Relaxed structures from a DFT study of the reaction Si-H + H2O → Si-OH + H2 of one molecule with one Si-H bond in hydrogenated amorphous silicon carbonitride (SiCN:H) with 39% H (modelled as Si36N22C28H54)

They can include metastable forms, forms that only their symmetry keeps from distorting, and reference structures, such as a clean host or a free molecule. Many lattices were held, and may come from another functional. Learned potentials proposed many of the starting structures, and made any amorphous part.

A cell of the film with the gas or its products, at a minimum along the reaction's path (28 C, 56 H, 22 N, 1 O and 36 Si atoms), relaxed in r2SCAN+rVV10:
143
Lattice="11.5693 0.2679 -0.4327 0.2692 11.4984 0.0281 -0.4302 0.0328 11.6362" pbc="T T T"
C 7.824 11.063 0.094
Si 8.775 0.973 0.311
H 8.234 3.38 0.29
C 5.319 6.873 0.292
N 4.928 2.967 0.387
H 0.363 3.444 0.574
H 0.465 5.335 0.631
H 11.367 8.442 0.706
H 3.518 9.714 0.678
C 0.15 2.399 0.781
Si 3.377 3.656 0.936
C 7.977 2.577 1
Si 3.621 6.772 1.055
H 6.096 6.768 1.056
C 0.683 8.822 1.111
H 4.729 10.801 1.07
C 5.004 0.233 1.229
Si 1.728 1.487 1.183
H 10.985 2.687 1.151
Si 0.305 10.653 1.183
C 10.127 0.271 1.547
Si 6.239 3.056 1.566
Si 6.93 10.995 1.796
N 1.743 11.396 1.834
H 10.668 1.166 1.885
H 8.54 2.825 1.919
H 6.378 4.49 1.941
C 3.32 5.178 1.944
C 2.868 2.382 2.264
H 4.017 8.892 2.29
H 11.517 6.836 2.416
H 4.24 5.039 2.539
C 3.421 7.99 2.474
Si 4.27 1.218 2.601
Si 1.607 8.408 2.692
N 6.224 9.743 2.829
N 7.744 0.317 2.951
N 5.68 2.176 2.983
H 6.822 8.96 3.1
Si 9.642 11.231 3.217
H 9.611 9.743 3.294
Si 2.074 5.437 3.411
C 0.869 6.852 3.367
Si 2.067 11.288 3.514
H 5.585 6.707 3.64
N 1.411 9.731 3.809
Si 2.042 2.611 3.898
N 1.1 4.065 3.89
C 3.87 11.537 3.929
Si 6.835 1.368 3.992
Si 4.252 7.27 4.021
N 0.99 1.218 4.131
Si 5.289 10.324 4.231
H 0.605 6.984 4.426
H 7.113 3.49 4.498
N 3.295 5.864 4.633
N 7.694 2.668 4.677
H 10.734 5.69 4.657
H 1.139 9.439 4.735
N 10.471 11.702 4.792
Si 11.318 1.553 4.89
N 10.45 3.059 4.885
H 5.402 4.366 4.958
C 5.86 0.308 5.156
Si -0.063 4.179 5.222
C 4.695 8.744 5.156
H 8.478 5.532 5.328
H 9.476 8.614 5.25
C 3.183 2.724 5.435
Si 4.117 1.008 5.46
Si 4.017 4.484 5.487
H 3.815 9.037 5.748
Si 8.918 3.124 5.791
H 5.461 8.407 5.873
H 8.282 9.721 5.952
C 9.279 9.286 6.091
H 6.734 11.64 6.083
C 8.566 4.906 6.222
H 1.468 10.112 6.221
Si 10.598 10.599 6.229
H 0.731 8.488 6.305
N 0.897 4.175 6.67
N 0.679 1.413 6.793
H 1.461 5.019 6.788
H 7.615 4.958 6.767
C 0.734 9.491 6.755
Si 1.852 2.736 6.865
H 9.341 5.339 6.865
N 3.761 0.237 6.95
H 9.258 8.681 7.004
H 4.434 10.799 7.007
N 4.028 4.891 7.165
N 8.662 2.299 7.344
H 4.137 5.864 7.433
H 8.169 3.033 7.869
C 10.57 11.475 7.911
H 5.45 2.844 7.965
H 7.024 11.155 7.992
Si 0.272 0.811 8.348
H 2.828 8.607 8.299
Si 8.776 0.946 8.432
Si 4.267 3.666 8.359
Si 1.609 9.468 8.402
Si 3.241 0.734 8.497
C 2.762 2.57 8.479
H 0.594 5.913 8.718
N 7.715 11.343 8.711
H 11.057 4.951 8.912
C 1.994 11.226 8.888
H 9.223 8.592 9.172
H 5.522 1.089 9.32
H 10.804 6.683 9.284
Si 10.852 10.325 9.431
N 0.144 2.129 9.537
O 7.406 4.567 9.491
H 4.585 4.345 9.64
C -0.014 5.63 9.582
H 7.702 5.465 9.69
N 0.559 8.847 9.668
C 4.621 0.663 9.77
H 6.482 4.525 9.784
H 6.594 9.285 9.808
C 9.34 9.35 9.962
H 5.128 11.104 9.992
Si 1.739 2.649 10.054
H 8.492 2.632 10.126
Si 7.717 10.233 10.079
C 8.961 1.639 10.202
Si 10.758 1.795 10.453
H 3.527 9.412 10.621
Si 1.863 11.223 10.719
H 9.585 8.802 10.879
N 1.964 4.027 11.116
Si 1 5.477 11.125
C 0.004 11.247 11.088
H 5.014 6.102 11.193
Si 1.316 8.475 11.225
C 2.271 1.332 11.257
C 2.71 9.679 11.302
H 6.571 11.665 11.271
Si 4.107 1.351 11.437
N 1.955 6.885 11.429
H 5.039 7.864 11.418

A cell of the film with the gas or its products, at a minimum along the reaction's path (28 C, 56 H, 22 N, 1 O and 36 Si atoms), relaxed in r2SCAN+rVV10:
143
Lattice="11.5693 0.2679 -0.4327 0.2692 11.4984 0.0281 -0.4302 0.0328 11.6362" pbc="T T T"
H 5.534 7.895 -0.06
C 7.872 11.049 0.121
Si 8.816 0.963 0.317
H 8.257 3.377 0.278
N 4.957 2.959 0.383
C 5.371 6.894 0.354
H 0.399 3.429 0.569
H 0.473 5.322 0.571
H 11.405 8.427 0.722
H 3.557 9.702 0.705
C 0.183 2.384 0.778
C 8.01 2.573 0.991
Si 3.392 3.643 0.96
H 11.016 2.675 1.147
H 6.133 6.724 1.123
Si 3.668 6.759 1.088
C 0.72 8.808 1.131
H 4.776 10.784 1.086
C 5.045 0.219 1.245
Si 1.759 1.469 1.19
Si 0.341 10.638 1.198
C 10.164 0.266 1.559
Si 6.275 3.045 1.571
Si 6.976 10.991 1.82
N 1.78 11.382 1.846
H 10.71 1.157 1.899
H 8.58 2.831 1.903
H 6.412 4.48 1.939
C 3.352 5.162 1.971
C 2.898 2.365 2.273
H 4.046 8.879 2.321
H 11.549 6.818 2.418
C 3.45 7.977 2.507
Si 4.301 1.201 2.614
H 4.266 5.008 2.571
Si 1.638 8.392 2.716
N 6.271 9.74 2.854
N 7.782 0.329 2.969
N 5.708 2.172 2.978
H 6.855 8.943 3.111
Si 9.677 11.224 3.231
H 9.623 9.736 3.294
Si 2.102 5.426 3.438
C 0.893 6.836 3.382
Si 2.104 11.273 3.527
H 5.611 6.692 3.672
N 1.44 9.72 3.826
Si 2.074 2.597 3.912
N 1.127 4.048 3.912
C 3.909 11.523 3.943
Si 6.865 1.387 4.003
N 1.026 1.203 4.139
Si 4.28 7.26 4.052
H 7.268 3.566 4.319
Si 5.334 10.319 4.252
H 0.615 6.965 4.438
N 7.713 2.714 4.66
H 10.758 5.657 4.696
N 3.318 5.855 4.661
H 1.148 9.439 4.749
N 10.529 11.667 4.798
Si 11.365 1.521 4.907
N 10.488 3.024 4.922
H 5.423 4.347 4.915
C 5.899 0.322 5.171
C 4.74 8.739 5.181
Si -0.027 4.152 5.255
H 9.516 8.594 5.259
C 3.216 2.707 5.441
Si 4.15 0.999 5.474
Si 4.059 4.466 5.493
H 8.561 5.535 5.559
Si 8.946 3.074 5.797
H 3.862 9.033 5.777
H 5.506 8.398 5.894
H 8.326 9.711 5.948
C 9.318 9.267 6.099
H 6.769 11.661 6.102
H 1.519 10.07 6.24
Si 10.645 10.571 6.239
H 0.778 8.45 6.328
C 8.652 4.819 6.383
N 0.937 4.144 6.696
N 0.731 1.382 6.805
H 1.492 4.992 6.829
C 0.779 9.456 6.774
Si 1.903 2.711 6.881
N 3.781 0.208 6.952
H 7.714 4.845 6.953
H 9.453 5.167 7.045
H 9.284 8.661 7.011
H 4.421 10.756 6.991
N 8.519 2.04 7.183
N 4.107 4.838 7.171
H 7.554 2.375 7.322
H 4.293 5.789 7.475
H 5.426 2.675 7.71
C 10.625 11.444 7.927
H 7.155 10.972 7.985
Si 4.386 3.578 8.31
H 2.872 8.576 8.315
Si 0.328 0.777 8.359
Si 8.804 0.87 8.429
Si 1.655 9.436 8.421
Si 3.287 0.706 8.506
C 2.826 2.546 8.489
H 5.22 7.578 8.481
H 0.772 6.019 8.719
H 11.279 4.949 8.761
H 5.581 6.988 8.763
N 7.749 11.281 8.75
C 2.044 11.196 8.905
H 10.881 6.629 9.209
H 9.262 8.563 9.194
H 5.568 1.068 9.332
N 0.192 2.107 9.536
C 0.126 5.641 9.517
Si 10.9 10.295 9.452
O 4.986 4.279 9.645
N 0.61 8.823 9.693
C 4.667 0.64 9.782
H 6.647 9.235 9.888
C 9.396 9.311 9.991
H 5.183 11.083 10.003
Si 1.792 2.633 10.056
H 8.514 2.607 10.093
Si 7.769 10.183 10.131
C 8.995 1.62 10.186
Si 10.797 1.778 10.449
H 4.862 3.853 10.534
H 3.569 9.391 10.65
Si 1.901 11.2 10.734
H 9.657 8.745 10.891
N 2.007 4.008 11.129
Si 1.057 5.47 11.107
C 0.04 11.231 11.101
H 5.084 6.2 11.184
C 2.308 1.313 11.267
Si 1.362 8.457 11.252
C 2.752 9.664 11.328
H 6.615 11.633 11.282
Si 4.137 1.316 11.447
N 2.002 6.87 11.461

A cell of the film after the reaction, with the volatile product taken out (28 C, 54 H, 22 N, 1 O and 36 Si atoms), relaxed in r2SCAN+rVV10:
141
Lattice="11.5693 0.2679 -0.4327 0.2692 11.4984 0.0281 -0.4302 0.0328 11.6362" pbc="T T T"
H 5.525 7.904 -0.059
C 7.867 11.042 0.116
Si 8.813 0.957 0.314
H 8.252 3.37 0.273
C 5.367 6.898 0.345
N 4.956 2.958 0.385
H 0.396 3.429 0.569
H 0.47 5.322 0.571
H 11.405 8.427 0.725
H 3.553 9.704 0.709
C 0.182 2.384 0.779
C 8.008 2.567 0.987
Si 3.392 3.644 0.962
H 11.015 2.675 1.148
H 6.135 6.724 1.106
Si 3.667 6.76 1.087
C 0.719 8.808 1.133
H 4.774 10.784 1.086
C 5.044 0.219 1.246
Si 1.758 1.471 1.191
Si 0.341 10.638 1.198
C 10.162 0.264 1.557
Si 6.276 3.043 1.571
Si 6.974 10.988 1.819
N 1.778 11.383 1.847
H 10.704 1.158 1.896
H 8.58 2.827 1.897
H 6.416 4.478 1.938
C 3.353 5.163 1.972
C 2.898 2.366 2.275
H 4.047 8.879 2.321
H 11.551 6.818 2.42
C 3.451 7.977 2.507
Si 4.3 1.201 2.615
H 4.269 5.01 2.572
Si 1.639 8.393 2.717
N 6.269 9.739 2.854
N 7.781 0.326 2.968
N 5.708 2.171 2.979
H 6.85 8.939 3.109
Si 9.678 11.222 3.231
H 9.625 9.734 3.296
Si 2.104 5.427 3.441
C 0.895 6.837 3.385
Si 2.104 11.274 3.528
H 5.613 6.695 3.675
N 1.442 9.722 3.828
Si 2.076 2.599 3.915
N 1.129 4.05 3.915
C 3.909 11.524 3.944
Si 6.865 1.384 4.002
N 1.027 1.205 4.141
Si 4.281 7.262 4.053
H 7.274 3.563 4.312
Si 5.333 10.319 4.253
H 0.616 6.967 4.441
N 7.715 2.71 4.657
H 10.76 5.659 4.7
N 3.321 5.857 4.664
H 1.144 9.442 4.75
N 10.53 11.667 4.798
Si 11.365 1.523 4.908
N 10.489 3.026 4.925
H 5.426 4.348 4.914
C 5.9 0.321 5.171
C 4.735 8.742 5.182
Si -0.026 4.153 5.257
H 9.525 8.588 5.262
C 3.219 2.71 5.444
Si 4.152 1 5.476
Si 4.064 4.469 5.496
H 8.548 5.53 5.54
Si 8.945 3.075 5.797
H 3.853 9.038 5.769
H 5.496 8.403 5.903
H 8.332 9.706 5.945
C 9.323 9.264 6.099
H 6.772 11.66 6.101
H 1.524 10.07 6.242
Si 10.649 10.57 6.239
H 0.783 8.451 6.328
C 8.642 4.823 6.371
N 0.937 4.144 6.699
N 0.731 1.383 6.807
H 1.492 4.992 6.832
C 0.783 9.456 6.775
Si 1.904 2.712 6.884
H 7.703 4.849 6.939
N 3.783 0.21 6.954
H 9.439 5.183 7.031
H 9.289 8.66 7.013
H 4.421 10.757 6.993
N 8.521 2.045 7.186
N 4.121 4.841 7.176
H 7.559 2.386 7.332
H 4.309 5.79 7.484
H 5.423 2.668 7.706
C 10.626 11.443 7.927
H 7.155 10.972 7.979
Si 4.39 3.574 8.313
H 2.877 8.577 8.321
Si 0.329 0.777 8.361
Si 8.805 0.869 8.428
Si 1.659 9.436 8.423
Si 3.288 0.707 8.508
C 2.826 2.548 8.491
H 0.772 6.021 8.721
N 7.749 11.278 8.745
H 11.279 4.949 8.76
C 2.045 11.196 8.907
H 10.88 6.628 9.21
H 9.268 8.559 9.194
H 5.568 1.07 9.335
N 0.192 2.107 9.538
C 0.126 5.641 9.518
Si 10.901 10.295 9.452
O 4.992 4.264 9.65
N 0.611 8.824 9.694
C 4.667 0.642 9.784
H 6.647 9.225 9.87
C 9.397 9.31 9.989
H 5.183 11.085 10.004
Si 1.791 2.633 10.058
H 8.511 2.602 10.093
Si 7.768 10.177 10.124
C 8.994 1.617 10.185
Si 10.796 1.777 10.449
H 4.861 3.843 10.541
H 3.57 9.393 10.655
Si 1.901 11.201 10.735
H 9.657 8.747 10.891
N 2.004 4.008 11.131
Si 1.055 5.47 11.109
C 0.04 11.231 11.102
H 5.078 6.214 11.165
C 2.307 1.313 11.269
Si 1.361 8.457 11.254
C 2.751 9.665 11.332
H 6.611 11.627 11.28
Si 4.136 1.316 11.449
N 1.999 6.87 11.463

A cell of the film after the reaction, with the volatile product taken out (28 C, 54 H, 22 N, 1 O and 36 Si atoms), relaxed in r2SCAN+rVV10:
141
Lattice="11.5693 0.2679 -0.4327 0.2692 11.4984 0.0281 -0.4302 0.0328 11.6362" pbc="T T T"
H 5.569 7.909 -0.043
C 7.907 11.047 0.126
Si 8.852 0.962 0.323
H 8.294 3.375 0.283
N 4.995 2.964 0.393
C 5.407 6.901 0.356
H 0.489 5.332 0.539
H 0.436 3.435 0.576
H 11.444 8.433 0.732
H 3.592 9.711 0.719
C 0.221 2.391 0.787
C 8.047 2.572 0.997
Si 3.43 3.649 0.969
H 6.174 6.72 1.116
Si 3.707 6.764 1.097
C 0.759 8.814 1.141
H 4.815 10.79 1.094
Si 1.796 1.476 1.199
H 11.054 2.682 1.156
Si 0.38 10.644 1.207
C 5.084 0.224 1.253
C 10.201 0.269 1.566
Si 6.315 3.049 1.579
Si 7.014 10.994 1.828
H 10.744 1.163 1.905
H 8.618 2.83 1.908
H 6.454 4.484 1.946
N 1.818 11.388 1.855
C 3.391 5.167 1.98
C 2.938 2.37 2.282
H 4.085 8.884 2.33
H 11.59 6.822 2.422
C 3.489 7.982 2.515
Si 4.34 1.206 2.623
H 4.306 5.013 2.581
Si 1.677 8.398 2.725
N 6.308 9.744 2.862
N 7.82 0.332 2.977
N 5.747 2.177 2.987
H 6.888 8.943 3.115
Si 9.716 11.227 3.239
H 9.663 9.739 3.302
Si 2.142 5.431 3.447
C 0.932 6.84 3.39
Si 2.144 11.278 3.536
H 5.65 6.699 3.681
N 1.481 9.726 3.836
Si 2.115 2.603 3.922
N 1.167 4.053 3.919
Si 6.904 1.391 4.011
C 3.948 11.529 3.952
N 1.067 1.208 4.149
Si 4.319 7.266 4.061
H 7.306 3.57 4.331
Si 5.373 10.324 4.261
H 0.648 6.968 4.444
N 7.753 2.717 4.669
H 10.796 5.66 4.701
N 3.357 5.862 4.671
H 1.184 9.446 4.758
N 10.569 11.669 4.807
N 10.528 3.026 4.928
H 5.463 4.356 4.93
C 5.939 0.326 5.18
C 4.774 8.746 5.19
Si -0.164 1.257 5.348
Si 0.011 4.154 5.261
H 9.562 8.591 5.272
Si 4.191 1.005 5.484
C 3.257 2.714 5.451
Si 4.099 4.475 5.506
H 8.614 5.539 5.576
Si 8.987 3.075 5.806
H 3.893 9.043 5.777
H 5.535 8.407 5.911
H 8.37 9.715 5.945
C 9.359 9.27 6.107
H 6.811 11.665 6.11
Si 10.687 10.573 6.248
H 0.821 8.454 6.339
H 1.562 10.073 6.25
C 8.701 4.82 6.397
N 0.974 4.145 6.703
N 0.769 1.385 6.814
H 1.524 4.995 6.841
C 0.821 9.459 6.784
Si 1.942 2.715 6.89
N 3.821 0.214 6.961
H 7.766 4.85 6.97
H 9.317 8.671 7.022
H 4.458 10.761 7
H 9.507 5.157 7.058
N 8.562 2.046 7.195
N 4.148 4.848 7.186
H 7.604 2.396 7.346
H 4.339 5.797 7.492
H 5.46 2.679 7.711
C 10.665 11.446 7.936
H 7.187 10.982 7.992
Si 4.425 3.581 8.32
H 2.917 8.583 8.33
Si 0.367 0.781 8.369
Si 8.844 0.871 8.437
Si 1.697 9.441 8.432
Si 3.326 0.712 8.515
C 2.864 2.552 8.498
H 0.88 6.054 8.717
N 7.788 11.28 8.755
C 2.084 11.201 8.915
H -0.185 4.698 9.138
H 10.956 6.636 9.162
H 9.308 8.562 9.206
H 5.607 1.076 9.342
N 0.229 2.114 9.544
C 0.211 5.657 9.487
Si 10.94 10.3 9.461
O 5.031 4.271 9.657
N 0.651 8.83 9.704
C 4.706 0.647 9.791
H 6.686 9.229 9.881
C 9.437 9.314 10
H 5.223 11.09 10.011
Si 1.829 2.638 10.065
H 8.548 2.606 10.1
Si 7.807 10.181 10.134
C 9.033 1.621 10.194
Si 10.834 1.783 10.457
H 4.9 3.849 10.547
H 3.609 9.399 10.665
Si 1.94 11.206 10.744
H 9.697 8.753 10.903
N 2.044 4.013 11.138
Si 1.098 5.478 11.1
C 0.079 11.237 11.11
H 5.115 6.221 11.172
C 2.345 1.319 11.276
Si 1.401 8.463 11.264
C 2.79 9.671 11.341
H 6.651 11.632 11.289
Si 4.175 1.321 11.457
N 2.039 6.876 11.473

A cell of the film after the gas was taken out (28 C, 54 H, 22 N and 36 Si atoms), relaxed in r2SCAN+rVV10:
140
Lattice="11.5693 0.2679 -0.4327 0.2692 11.4984 0.0281 -0.4302 0.0328 11.6362" pbc="T T T"
C 7.826 11.061 0.104
Si 8.769 0.978 0.3
H 8.214 3.389 0.256
C 5.328 6.885 0.32
N 4.912 2.98 0.383
H 0.35 3.452 0.555
H 0.435 5.356 0.582
H 11.372 8.45 0.712
H 3.517 9.732 0.695
C 0.137 2.408 0.768
Si 3.366 3.669 0.938
C 7.965 2.589 0.972
H 10.972 2.7 1.138
Si 3.627 6.779 1.071
H 6.098 6.81 1.095
C 0.686 8.833 1.118
H 4.737 10.813 1.069
C 5.005 0.249 1.23
Si 1.718 1.5 1.181
Si 0.303 10.662 1.186
C 10.121 0.284 1.542
Si 6.228 3.073 1.546
Si 6.933 11.017 1.805
N 1.738 11.41 1.835
H 10.662 1.179 1.88
H 8.538 2.849 1.881
H 6.385 4.505 1.924
C 3.312 5.186 1.956
C 2.856 2.396 2.263
H 4.016 8.904 2.301
H 11.515 6.85 2.412
C 3.42 8.002 2.487
Si 4.264 1.236 2.597
H 4.229 5.034 2.554
Si 1.607 8.419 2.702
N 6.231 9.767 2.842
N 7.742 0.356 2.954
N 5.67 2.203 2.968
H 6.823 8.979 3.107
Si 9.636 11.247 3.217
H 9.579 9.759 3.284
Si 2.067 5.451 3.423
C 0.862 6.865 3.373
Si 2.069 11.302 3.515
H 5.583 6.722 3.661
N 1.413 9.746 3.814
Si 2.037 2.626 3.901
N 1.09 4.077 3.903
C 3.872 11.556 3.931
Si 6.825 1.415 3.987
Si 4.249 7.288 4.035
N 0.99 1.23 4.131
Si 5.294 10.35 4.238
H 7.258 3.594 4.276
H 0.587 6.996 4.43
N 3.288 5.881 4.644
N 7.672 2.741 4.651
H 10.713 5.682 4.677
H 1.13 9.461 4.738
N 10.492 11.689 4.785
Si 11.326 1.545 4.894
N 10.448 3.047 4.909
H 5.399 4.381 4.979
C 5.863 0.35 5.158
Si -0.07 4.178 5.239
H 9.49 8.613 5.24
C 4.699 8.769 5.166
C 3.178 2.74 5.437
Si 4.115 1.032 5.462
Si 4.012 4.5 5.499
H 8.536 5.559 5.563
Si 8.907 3.094 5.786
H 3.82 9.065 5.758
H 5.463 8.431 5.883
H 8.3 9.717 5.953
H 6.472 0.186 6.055
C 9.296 9.279 6.087
H 1.49 10.104 6.228
Si 10.614 10.592 6.225
H 0.756 8.481 6.313
C 8.622 4.837 6.382
N 0.887 4.171 6.685
N 0.689 1.408 6.795
H 1.443 5.018 6.816
C 0.753 9.486 6.76
Si 1.856 2.74 6.87
N 3.768 0.254 6.952
H 7.684 4.864 6.951
H 9.426 5.175 7.047
H 9.28 8.667 6.996
H 4.449 10.819 7.006
N 8.474 2.051 7.165
N 4.013 4.907 7.178
H 7.505 2.379 7.295
H 4.141 5.88 7.439
C 10.588 11.464 7.914
H 5.455 2.878 7.991
H 7.072 11.029 7.985
H 2.846 8.611 8.31
Si 0.286 0.803 8.35
Si 8.763 0.884 8.414
Si 4.265 3.7 8.389
Si 1.626 9.469 8.409
Si 3.251 0.745 8.501
C 2.768 2.58 8.483
H 0.693 6.032 8.715
N 7.71 11.289 8.731
H 11.197 4.975 8.785
C 2.008 11.229 8.894
H 10.82 6.663 9.224
H 9.233 8.582 9.181
H 5.531 1.088 9.329
Si 10.864 10.319 9.438
N 0.14 2.132 9.527
C 0.057 5.666 9.527
H 4.582 4.381 9.66
N 0.577 8.851 9.678
C 4.625 0.669 9.775
H 6.611 9.238 9.861
C 9.361 9.333 9.977
H 5.126 11.11 10
H 8.468 2.619 10.078
Si 1.737 2.659 10.053
Si 7.728 10.195 10.113
C 8.951 1.634 10.171
Si 10.751 1.797 10.44
H 3.536 9.426 10.641
Si 1.865 11.23 10.724
H 9.623 8.772 10.879
N 1.955 4.037 11.117
Si 1.006 5.497 11.107
C 0.002 11.254 11.089
H 5.053 6.106 11.237
Si 1.327 8.484 11.238
C 2.266 1.343 11.258
C 2.715 9.693 11.317
H 6.568 11.643 11.266
Si 4.103 1.363 11.437
N 1.963 6.895 11.444
H 5.038 7.869 11.433

A cell of the film with the gas or its products, at a minimum along the reaction's path (28 C, 56 H, 22 N, 1 O and 36 Si atoms), relaxed in r2SCAN+rVV10:
143
Lattice="11.2074 -0.1609 0 -0.1613 11.5685 -0.4409 -0.002 -0.445 11.0987" pbc="T T T"
C 5.501 8.348 -0.257
C 1.001 8.005 -0.141
Si 3.683 2.148 -0.022
N 8.106 6.808 0.144
H 0.069 8.529 0.12
N 3.285 3.834 0.227
N 6.504 10.953 0.242
C 5.58 2.389 0.342
Si 4.609 6.858 0.402
Si 7.404 5.256 0.536
H 6.235 0.295 0.732
N 5.662 5.461 0.69
H 10.031 10.589 0.686
H 1.541 7.743 0.762
N 9.023 10.546 0.805
Si 2.823 11.033 0.842
H 8.495 7.306 0.944
Si 5.762 9.644 1.007
Si 4.829 3.994 1.071
H 5.847 1.811 1.237
N 3.156 1.198 1.326
H 0.603 11.267 1.418
N 4.256 10.234 1.664
H 3.029 8.097 1.811
H 0.337 2.192 1.892
C 3.666 7.224 1.945
N 7.027 9.09 2.037
C 1.386 10.742 1.973
H 1.093 9.688 2.065
H 9.144 4.63 2.231
C 8.05 4.686 2.194
H 3.036 6.357 2.17
H 7.665 3.681 2.422
Si 8.527 9.874 2.361
H 0.55 4.728 2.527
H 6.854 8.257 2.597
H 10.412 10.99 2.604
H 9.485 8.776 2.685
C 4.236 3.625 2.775
H 4.303 7.425 2.803
Si 3.453 1.928 2.935
H 3.514 4.409 3.033
H 7.711 5.351 2.999
H 5.722 1.244 3.318
Si 0.438 2.524 3.34
Si 4.439 10.728 3.336
N 0.477 4.244 3.415
H 5.021 3.654 3.532
C 4.769 0.966 3.788
H 1.262 7.224 3.751
H 5.769 7.45 3.862
N 8.451 10.854 3.906
H 9.39 2.151 3.983
C 1.97 1.747 4.096
Si 1.732 -0.168 4.166
N 10.275 1.702 4.222
H 3.848 6.105 4.157
Si 10.198 -0.031 4.345
N 5.792 10.086 4.294
N 2.952 10.522 4.252
H 7.151 1.919 4.678
C 1.32 6.827 4.775
N 0.206 11.147 4.831
H 5.14 4.703 4.926
Si 0.529 5.12 4.906
H 9.411 5.742 4.892
Si 5.719 8.464 4.952
Si 7.099 11.088 5.013
Si 3.136 6.794 5.23
H 8.171 8.213 5.305
H 0.75 7.524 5.406
Si 4.983 1.287 5.605
C 6.841 1.371 5.578
C 10.016 5.138 5.581
H 9.548 4.149 5.656
Si 2.202 2.547 5.843
C 4.017 8.384 5.776
C 7.305 7.962 5.934
Si 3.385 10.179 5.884
N 1.534 4.162 5.952
H 7.299 4.574 6.041
H 7.256 6.868 6.032
Si 4.872 4.39 6.346
C 4.015 2.659 6.433
H 9.507 1.92 6.558
H 9.971 5.604 6.572
N 4.663 -0.082 6.712
C 3.666 5.813 6.842
H 0.163 2.174 6.88
C 6.701 4.165 6.867
C 7.276 10.667 6.906
Si 0.723 -0.118 6.983
C 1.117 1.685 7.126
Si 7.217 2.36 7.113
C 2.044 10.431 7.154
H 1.599 9.444 7.313
Si 2.048 5.03 7.371
Si 4.174 7.514 7.402
H 10.127 9.726 7.434
C 8.966 1.883 7.511
H 1.085 6.141 7.613
Si 7.175 8.874 7.557
C 10.318 10.791 7.638
H 6.977 4.751 7.751
Si 5.838 -0.158 8.005
N 5.654 8.144 8.034
Si 8.821 0.133 8.216
H 9.501 2.5 8.243
Si 4.434 2.289 8.264
C 6.133 1.611 8.451
H 0.678 8.779 8.742
H 10.761 10.8 8.651
Si 1.561 2.274 8.818
N 1.993 3.983 8.779
N 3.248 8.132 8.783
Si 2.938 11.04 8.762
N 4.62 3.87 8.942
O 9.923 5.762 8.972
C 4.753 10.607 8.976
H 10.679 5.175 9.114
H 6.9 6.236 9.143
H 9.1 8.568 9.216
C 3.115 1.337 9.339
H 5.539 4.122 9.291
C 8.029 8.818 9.314
H 7.982 4.053 9.365
Si 4.785 8.797 9.368
H 3.261 6.629 9.65
Si 1.815 8.629 9.674
H 0.442 2.073 9.787
H 9.496 5.879 9.846
Si 3.27 4.337 9.902
C 8.35 0.452 10.053
Si 6.961 1.868 10.124
Si 7.171 7.327 10.112
H 5.134 -0.341 10.288
C 7.888 3.53 10.326
N 2.357 10.193 10.275
N 3.414 5.925 10.376
H 9.256 0.921 10.479
H 0.71 6.631 10.457
Si 7.989 10.381 10.516
H 8.934 3.284 10.577
